Relaxed structures: P42/mnm ZnF2(100) on Cmce Ba5Sb4(100)

6 cells of ZnF2(100) on 1 of Ba5Sb4(100), with [010] along [010]; the film is strained by −3.1% and −3.2% in the plane and +4.6% along its normal. The learned potential PET-MAD placed the film on the substrate, for up to three pairs of terminations. DFT then relaxed up to 6 Å on each side of the interface, with the rest of the substrate held and the rest of the film rigid, and the same atoms of each slab alone.

The interface (30 Ba, 96 F, 24 Sb and 48 Zn atoms), relaxed in r2SCAN+rVV10:
198
Lattice="9.0642 0 0 0 9.1066 0 0 0 60.48" pbc="T T F"
Sb 9.062 -0.001 7.715
Sb 4.533 4.553 7.719
Ba 2.857 1.688 8.607
Ba 7.39 2.866 8.614
Ba 1.677 6.245 8.609
Ba 6.205 7.418 8.614
Sb 5.549 1.024 11.113
Sb 1.018 3.528 11.11
Sb 8.053 5.58 11.112
Sb 3.52 8.085 11.117
Ba 4.533 4.554 11.205
Ba 9.063 9.105 11.204
Ba 2.992 1.511 13.752
Ba 7.524 3.042 13.752
Ba 1.54 6.064 13.752
Ba 6.072 7.596 13.752
Sb 0 0 14.688
Sb 4.532 4.553 14.688
Sb 4.532 0 16.518
Sb 0 4.553 16.518
Ba 7.524 1.511 17.453
Ba 2.992 3.042 17.453
Ba 6.072 6.064 17.453
Ba 1.54 7.596 17.453
Ba 4.532 0 20.056
Sb 1.024 1.03 20.056
Sb 5.556 3.524 20.056
Ba 0 4.553 20.056
Sb 3.509 5.583 20.056
Sb 8.041 8.077 20.056
Ba 7.524 1.511 22.658
Ba 2.992 3.042 22.658
Ba 6.072 6.064 22.658
Ba 1.54 7.596 22.658
Sb 4.532 0 23.594
Sb 0 4.553 23.594
Sb 0 0 25.424
Sb 4.532 4.553 25.424
Ba 2.992 1.511 26.36
Ba 7.524 3.042 26.36
Ba 1.54 6.064 26.36
Ba 6.072 7.596 26.36
Sb 5.558 1.113 28.901
Sb 1.026 3.441 28.901
Ba 4.542 4.63 28.916
Ba 0.01 9.031 28.916
Sb 8.052 5.511 28.964
Sb 3.52 8.15 28.964
Ba 1.313 5.648 31.702
Ba 5.847 8.017 31.703
Ba 2.864 1.644 31.809
Ba 7.396 2.912 31.809
Sb 4.582 4.967 32.441
Sb 0.051 8.698 32.442
F 5.495 1.223 32.77
F 0.961 3.335 32.77
F 8.359 5.259 33.449
F 3.826 8.407 33.449
F 3.333 2.076 34.17
F 7.864 2.484 34.17
Zn 4.454 6.62 34.485
Zn 8.988 7.046 34.486
Zn 0.021 0.848 34.622
Zn 4.553 3.713 34.622
Zn 4.646 0.69 34.685
Zn 0.113 3.871 34.684
F 1.147 5.471 35.248
F 5.679 8.197 35.248
F 1.034 2.294 35.542
F 5.565 2.267 35.543
F 5.519 5.279 35.656
F 0.988 8.389 35.657
F 3.303 6.849 36.074
F 7.836 6.818 36.075
F 7.809 0.737 36.169
F 3.278 3.823 36.169
F 3.426 0.669 36.31
F 7.956 3.891 36.308
Zn 2.369 2.255 37.044
Zn 6.901 2.306 37.044
Zn 2.312 5.332 37.012
Zn 6.844 8.336 37.011
Zn 6.839 5.331 37.101
Zn 2.307 8.337 37.102
F 5.876 0.744 37.922
F 1.346 3.817 37.923
F 1.371 0.793 37.99
F 5.902 3.768 37.99
F 1.355 6.786 37.953
F 5.887 6.882 37.954
F 3.62 2.285 38.6
F 8.152 2.275 38.601
F 3.643 5.324 38.551
F 8.128 5.333 38.629
F 3.597 8.334 38.629
F 8.176 8.343 38.55
Zn 0.057 0.762 39.495
Zn 4.589 0.762 39.495
Zn 0.057 3.798 39.495
Zn 4.589 3.798 39.495
Zn 0.057 6.834 39.495
Zn 4.589 6.834 39.495
F 0.973 2.286 40.45
F 5.505 2.286 40.45
F 0.973 5.321 40.45
F 5.505 5.321 40.45
F 0.973 8.357 40.45
F 5.505 8.357 40.45
F 3.24 0.766 40.989
F 7.772 0.766 40.989
F 3.24 3.802 40.989
F 7.772 3.802 40.989
F 3.24 6.837 40.989
F 7.772 6.837 40.989
Zn 2.323 2.279 41.943
Zn 6.855 2.279 41.943
Zn 2.323 5.314 41.943
Zn 6.855 5.314 41.943
Zn 2.323 8.35 41.943
Zn 6.855 8.35 41.943
F 1.406 0.753 42.896
F 5.938 0.753 42.896
F 1.406 3.789 42.896
F 5.938 3.789 42.896
F 1.406 6.824 42.896
F 5.938 6.824 42.896
F 3.674 2.273 43.438
F 8.207 2.273 43.438
F 3.674 5.309 43.438
F 8.207 5.309 43.438
F 3.674 8.345 43.438
F 8.207 8.345 43.438
Zn 0.057 0.762 44.392
Zn 4.589 0.762 44.392
Zn 0.057 3.798 44.392
Zn 4.589 3.798 44.392
Zn 0.057 6.834 44.392
Zn 4.589 6.834 44.392
F 0.973 2.286 45.347
F 5.505 2.286 45.347
F 0.973 5.321 45.347
F 5.505 5.321 45.347
F 0.973 8.357 45.347
F 5.505 8.357 45.347
F 3.24 0.766 45.886
F 7.772 0.766 45.886
F 3.24 3.802 45.886
F 7.772 3.802 45.886
F 3.24 6.837 45.886
F 7.772 6.837 45.886
Zn 2.323 2.279 46.841
Zn 6.855 2.279 46.841
Zn 2.323 5.314 46.841
Zn 6.855 5.314 46.841
Zn 2.323 8.35 46.841
Zn 6.855 8.35 46.841
F 1.346 0.759 47.736
F 5.878 0.759 47.736
F 1.346 3.795 47.736
F 5.878 3.795 47.736
F 1.346 6.83 47.736
F 5.878 6.83 47.736
F 3.609 2.278 48.399
F 8.141 2.278 48.399
F 3.609 5.313 48.399
F 8.141 5.313 48.399
F 3.609 8.349 48.399
F 8.141 8.349 48.399
Zn 0.064 0.76 49.288
Zn 4.596 0.76 49.288
Zn 0.064 3.796 49.288
Zn 4.596 3.796 49.288
Zn 0.064 6.832 49.288
Zn 4.596 6.832 49.288
F 1.095 2.278 50.134
F 5.627 2.278 50.134
F 1.095 5.313 50.134
F 5.627 5.313 50.134
F 1.095 8.349 50.134
F 5.627 8.349 50.134
F 3.407 0.759 50.905
F 7.939 0.759 50.905
F 3.407 3.795 50.905
F 7.939 3.795 50.905
F 3.407 6.831 50.905
F 7.939 6.831 50.905
Zn 2.296 2.277 51.74
Zn 6.828 2.277 51.74
Zn 2.296 5.312 51.74
Zn 6.828 5.312 51.74
Zn 2.296 8.348 51.74
Zn 6.828 8.348 51.74
F 1.647 0.759 52.72
F 6.179 0.759 52.72
F 1.647 3.795 52.72
F 6.179 3.795 52.72
F 1.647 6.83 52.72
F 6.179 6.83 52.72

The strained slab of P42/mnm ZnF2(100) alone (96 F and 48 Zn atoms), relaxed in r2SCAN+rVV10:
144
Lattice="9.0642 0 0 0 9.1066 0 0 0 33.6" pbc="T T F"
F 3.905 2.284 7.266
F 8.438 2.284 7.266
F 3.906 5.32 7.266
F 8.439 5.32 7.266
F 3.906 8.355 7.266
F 8.438 8.355 7.267
Zn 0.019 0.766 8.244
Zn 4.551 0.766 8.244
Zn 0.019 3.802 8.244
Zn 4.551 3.802 8.244
Zn 0.019 6.837 8.244
Zn 4.551 6.838 8.244
F 1.148 2.284 9.059
F 5.681 2.284 9.059
F 1.148 5.319 9.059
F 5.68 5.32 9.059
F 1.148 8.355 9.059
F 5.68 8.355 9.059
F 3.36 0.767 9.846
F 7.893 0.767 9.846
F 3.361 3.802 9.846
F 7.892 3.802 9.846
F 3.361 6.838 9.846
F 7.893 6.838 9.847
Zn 2.322 2.285 10.686
Zn 6.854 2.285 10.685
Zn 2.322 5.32 10.686
Zn 6.854 5.32 10.685
Zn 2.321 8.356 10.686
Zn 6.854 8.356 10.686
F 1.332 0.767 11.571
F 5.864 0.767 11.571
F 1.331 3.803 11.571
F 5.864 3.803 11.571
F 1.332 6.838 11.571
F 5.864 6.838 11.571
F 3.599 2.285 12.238
F 8.131 2.285 12.239
F 3.599 5.32 12.238
F 8.131 5.32 12.238
F 3.599 8.356 12.238
F 8.131 8.356 12.238
Zn 0.048 0.767 13.127
Zn 4.58 0.767 13.127
Zn 0.048 3.803 13.127
Zn 4.58 3.803 13.127
Zn 0.048 6.838 13.127
Zn 4.58 6.838 13.127
F 0.965 2.291 14.083
F 5.497 2.291 14.083
F 0.965 5.326 14.083
F 5.497 5.326 14.083
F 0.965 8.362 14.083
F 5.497 8.362 14.083
F 3.232 0.771 14.621
F 7.764 0.771 14.621
F 3.232 3.807 14.621
F 7.764 3.807 14.621
F 3.232 6.842 14.621
F 7.764 6.842 14.621
Zn 2.314 2.284 15.576
Zn 6.847 2.284 15.576
Zn 2.314 5.319 15.576
Zn 6.847 5.319 15.576
Zn 2.314 8.355 15.576
Zn 6.847 8.355 15.576
F 1.397 0.758 16.529
F 5.929 0.758 16.529
F 1.397 3.794 16.529
F 5.929 3.794 16.529
F 1.397 6.829 16.529
F 5.929 6.829 16.529
F 3.666 2.278 17.071
F 8.198 2.278 17.071
F 3.666 5.314 17.071
F 8.198 5.314 17.071
F 3.666 8.349 17.071
F 8.198 8.349 17.071
Zn 0.048 0.767 18.025
Zn 4.58 0.767 18.025
Zn 0.048 3.803 18.025
Zn 4.58 3.803 18.025
Zn 0.048 6.838 18.025
Zn 4.58 6.838 18.025
F 0.965 2.291 18.98
F 5.497 2.291 18.98
F 0.965 5.326 18.98
F 5.497 5.326 18.98
F 0.965 8.362 18.98
F 5.497 8.362 18.98
F 3.232 0.771 19.519
F 7.764 0.771 19.519
F 3.232 3.807 19.519
F 7.764 3.807 19.519
F 3.232 6.842 19.519
F 7.764 6.842 19.519
Zn 2.314 2.284 20.474
Zn 6.847 2.284 20.474
Zn 2.314 5.319 20.474
Zn 6.847 5.319 20.474
Zn 2.314 8.355 20.474
Zn 6.847 8.355 20.474
F 1.337 0.764 21.369
F 5.87 0.764 21.369
F 1.337 3.8 21.369
F 5.87 3.8 21.369
F 1.337 6.835 21.369
F 5.87 6.835 21.369
F 3.601 2.282 22.032
F 8.133 2.282 22.032
F 3.601 5.318 22.032
F 8.133 5.318 22.032
F 3.601 8.354 22.032
F 8.133 8.354 22.032
Zn 0.056 0.765 22.921
Zn 4.588 0.765 22.921
Zn 0.056 3.801 22.921
Zn 4.588 3.801 22.921
Zn 0.056 6.836 22.921
Zn 4.588 6.836 22.921
F 1.087 2.283 23.767
F 5.619 2.283 23.767
F 1.087 5.318 23.767
F 5.619 5.318 23.767
F 1.087 8.354 23.767
F 5.619 8.354 23.767
F 3.398 0.764 24.538
F 7.931 0.764 24.538
F 3.398 3.8 24.538
F 7.931 3.8 24.538
F 3.398 6.835 24.538
F 7.931 6.835 24.538
Zn 2.287 2.282 25.372
Zn 6.819 2.282 25.372
Zn 2.287 5.317 25.372
Zn 6.819 5.317 25.372
Zn 2.287 8.353 25.372
Zn 6.819 8.353 25.372
F 1.639 0.764 26.353
F 6.171 0.764 26.353
F 1.639 3.8 26.353
F 6.171 3.8 26.353
F 1.639 6.835 26.353
F 6.171 6.835 26.353
